Relaxed structures: Sc3CP

In Sc3CP, every Sc atom was replaced by Zr, La or Lu. Each began in the structure of Sc3CP, and the atoms and the lattice relaxed within its symmetry.

Sc3CP (Cmcm), relaxed in PBEsol:
{"group": "Cmcm", "cell": {"a": 3.483, "b": 10.925, "c": 8.465}, "sites": [["C", "4a", 0, 0, 0], ["P", "4c", 0, 0.2515, 0.25], ["Sc", "4c", 0, 0.0676, 0.75], ["Sc", "8f", 0, 0.3693, 0.5537]]}

Sc3CP (Cmcm), relaxed in r2SCAN+SOC:
{"group": "Cmcm", "cell": {"a": 3.522, "b": 11.076, "c": 8.53}, "sites": [["C", "4a", 0, 0, 0], ["P", "4c", 0, 0.252, 0.25], ["Sc", "4c", 0, 0.0669, 0.75], ["Sc", "8f", 0, 0.3709, 0.555]]}

Sc3CP (Cmcm), relaxed in HSE06:
{"group": "Cmcm", "cell": {"a": 3.515, "b": 11.033, "c": 8.529}, "sites": [["C", "4a", 0, 0, 0], ["P", "4c", 0, 0.2515, 0.25], ["Sc", "4c", 0, 0.0654, 0.75], ["Sc", "8f", 0, 0.3713, 0.5552]]}

Sc3CP (Cmcm), relaxed in HSE12:
{"group": "Cmcm", "cell": {"a": 3.517, "b": 11.019, "c": 8.528}, "sites": [["C", "4a", 0, 0, 0], ["P", "4c", 0, 0.2511, 0.25], ["Sc", "4c", 0, 0.0646, 0.75], ["Sc", "8f", 0, 0.3718, 0.5556]]}

Zr3CP (Cmcm), relaxed in PBEsol:
{"group": "Cmcm", "cell": {"a": 3.444, "b": 10.913, "c": 8.61}, "sites": [["C", "4a", 0, 0, 0], ["P", "4c", 0, 0.2526, 0.25], ["Zr", "4c", 0, 0.0648, 0.75], ["Zr", "8f", 0, 0.3669, 0.5574]]}

Zr3CP (Cmcm), relaxed in r2SCAN+SOC:
{"group": "Cmcm", "cell": {"a": 3.478, "b": 11.048, "c": 8.671}, "sites": [["C", "4a", 0, 0, 0], ["P", "4c", 0, 0.2533, 0.25], ["Zr", "4c", 0, 0.0653, 0.75], ["Zr", "8f", 0, 0.3672, 0.5577]]}

Zr3CP (Cmcm), relaxed in HSE12:
{"group": "Cmcm", "cell": {"a": 3.457, "b": 10.987, "c": 8.626}, "sites": [["C", "4a", 0, 0, 0], ["P", "4c", 0, 0.2528, 0.25], ["Zr", "4c", 0, 0.0652, 0.75], ["Zr", "8f", 0, 0.3675, 0.5575]]}

La3CP (Cmcm), relaxed in PBEsol:
{"group": "Cmcm", "cell": {"a": 3.942, "b": 11.684, "c": 10.178}, "sites": [["C", "4a", 0, 0, 0], ["La", "4c", 0, 0.0575, 0.75], ["La", "8f", 0, 0.3592, 0.5463], ["P", "4c", 0, 0.2421, 0.25]]}

La3CP (Cmcm), relaxed in r2SCAN+SOC:
{"group": "Cmcm", "cell": {"a": 4.012, "b": 12.057, "c": 10.268}, "sites": [["C", "4a", 0, 0, 0], ["La", "4c", 0, 0.0602, 0.75], ["La", "8f", 0, 0.3623, 0.5499], ["P", "4c", 0, 0.2438, 0.25]]}

La3CP (Cmcm), relaxed in HSE12:
{"group": "Cmcm", "cell": {"a": 4.017, "b": 12.197, "c": 10.199}, "sites": [["C", "4a", 0, 0, 0], ["La", "4c", 0, 0.0635, 0.75], ["La", "8f", 0, 0.3646, 0.5523], ["P", "4c", 0, 0.2451, 0.25]]}

Lu3CP (Cmcm), relaxed in PBEsol:
{"group": "Cmcm", "cell": {"a": 3.627, "b": 11.401, "c": 8.897}, "sites": [["C", "4a", 0, 0, 0], ["Lu", "4c", 0, 0.068, 0.75], ["Lu", "8f", 0, 0.3683, 0.5561], ["P", "4c", 0, 0.2528, 0.25]]}

Lu3CP (Cmcm), relaxed in r2SCAN+SOC:
{"group": "Cmcm", "cell": {"a": 3.662, "b": 11.532, "c": 8.96}, "sites": [["C", "4a", 0, 0, 0], ["Lu", "4c", 0, 0.0675, 0.75], ["Lu", "8f", 0, 0.37, 0.5574], ["P", "4c", 0, 0.2529, 0.25]]}

Lu3CP (Cmcm), relaxed in HSE06:
{"group": "Cmcm", "cell": {"a": 3.688, "b": 11.618, "c": 9.034}, "sites": [["C", "4a", 0, 0, 0], ["Lu", "4c", 0, 0.0671, 0.75], ["Lu", "8f", 0, 0.371, 0.558], ["P", "4c", 0, 0.2523, 0.25]]}

Lu3CP (Cmcm), relaxed in HSE12:
{"group": "Cmcm", "cell": {"a": 3.693, "b": 11.616, "c": 9.044}, "sites": [["C", "4a", 0, 0, 0], ["Lu", "4c", 0, 0.0667, 0.75], ["Lu", "8f", 0, 0.3715, 0.5584], ["P", "4c", 0, 0.2518, 0.25]]}

Lu3CP (Cmcm), held on the lattice of Sc3CP, relaxed in r2SCAN:
{"group": "Cmcm", "cell": {"a": 3.522, "b": 11.073, "c": 8.531}, "sites": [["C", "4a", 0, 0, 0], ["Lu", "4c", 0, 0.0683, 0.75], ["Lu", "8f", 0, 0.3663, 0.5555], ["P", "4c", 0, 0.2518, 0.25]]}

Lu3CP (Cmcm), held on the lattice of Sc3CP, relaxed in PBEsol:
{"group": "Cmcm", "cell": {"a": 3.483, "b": 10.925, "c": 8.465}, "sites": [["C", "4a", 0, 0, 0], ["Lu", "4c", 0, 0.0679, 0.75], ["Lu", "8f", 0, 0.365, 0.5549], ["P", "4c", 0, 0.2516, 0.25]]}

Lu3CP (Cmcm), held on the lattice of Sc3CP, relaxed in r2SCAN+SOC:
{"group": "Cmcm", "cell": {"a": 3.522, "b": 11.075, "c": 8.531}, "sites": [["C", "4a", 0, 0, 0], ["Lu", "4c", 0, 0.0683, 0.75], ["Lu", "8f", 0, 0.3663, 0.5554], ["P", "4c", 0, 0.2517, 0.25]]}

Lu3CP (Cmcm), held on the lattice of Sc3CP, relaxed in HSE12:
{"group": "Cmcm", "cell": {"a": 3.517, "b": 11.016, "c": 8.528}, "sites": [["C", "4a", 0, 0, 0], ["Lu", "4c", 0, 0.0679, 0.75], ["Lu", "8f", 0, 0.3664, 0.5555], ["P", "4c", 0, 0.251, 0.25]]}
